Relaxed point defects in YTlSe2 (R-3m)

Each is one defect in a periodic cell, named by the atoms that it adds and removes. Nearby atoms may have rearranged, and its site needn't be the most stable one. Unless it was free, the lattice is the bulk crystal's, which may come from another functional.

One Se vacancy (Se31Tl16Y16), relaxed in r2SCAN:
63
Lattice="8.3396 -4.8149 -7.7436 0 9.6297 -7.7436 16.6792 9.6297 -7.7436" pbc="T T T"
Tl 20.881 9.67 -19.371
Tl 18.815 13.249 -19.371
Se 12.511 7.223 -17.094
Se 16.679 7.215 -17.09
Se 20.847 7.223 -17.094
Se 14.588 10.837 -17.09
Se 18.77 10.837 -17.09
Se 16.679 14.442 -17.094
Y 8.34 4.815 -15.478
Y 14.593 8.425 -15.509
Y 18.765 8.425 -15.509
Y 22.933 8.398 -15.5
Y 16.679 12.039 -15.509
Y 20.855 12.04 -15.508
Y 18.739 15.662 -15.5
Se 10.427 6.02 -13.916
Se 14.596 6.015 -13.932
Se 18.762 6.015 -13.932
Se 22.931 6.02 -13.916
Se 12.507 9.633 -13.932
Se 16.679 9.63 -13.934
Se 20.851 9.633 -13.932
Se 14.59 13.241 -13.932
Se 18.768 13.241 -13.932
Se 16.679 16.849 -13.916
Tl 12.494 7.214 -11.673
Tl 20.864 7.214 -11.673
Tl 16.679 14.462 -11.673
Tl 12.477 0.04 -11.628
Tl 14.544 3.619 -11.628
Tl 16.679 7.226 -11.625
Tl 6.273 10.786 -11.628
Tl 10.406 10.786 -11.628
Tl 14.597 10.832 -11.625
Tl 18.761 10.832 -11.625
Tl 6.485 3.744 -11.306
Tl 10.194 3.744 -11.306
Tl 8.34 6.956 -11.306
Se 8.34 -2.413 -9.343
Se 6.273 1.216 -9.336
Se 10.406 1.216 -9.336
Se 4.189 4.825 -9.336
Se 12.49 4.825 -9.336
Se 2.08 8.429 -9.343
Se 6.256 8.404 -9.336
Se 10.423 8.404 -9.336
Se 14.599 8.429 -9.343
Y 10.425 -1.232 -7.756
Y 12.504 2.411 -7.764
Y 14.619 6.032 -7.756
Y 4.146 9.644 -7.756
Y 8.34 9.623 -7.764
Y 12.533 9.644 -7.756
Y 8.34 2.298 -7.683
Y 6.16 6.073 -7.683
Y 10.519 6.073 -7.683
Se 8.34 -0.022 -6.175
Se 6.289 3.631 -6.222
Se 10.39 3.631 -6.222
Se 4.15 7.234 -6.175
Se 8.34 7.183 -6.222
Se 12.529 7.234 -6.175
Tl 8.34 4.815 -3.871
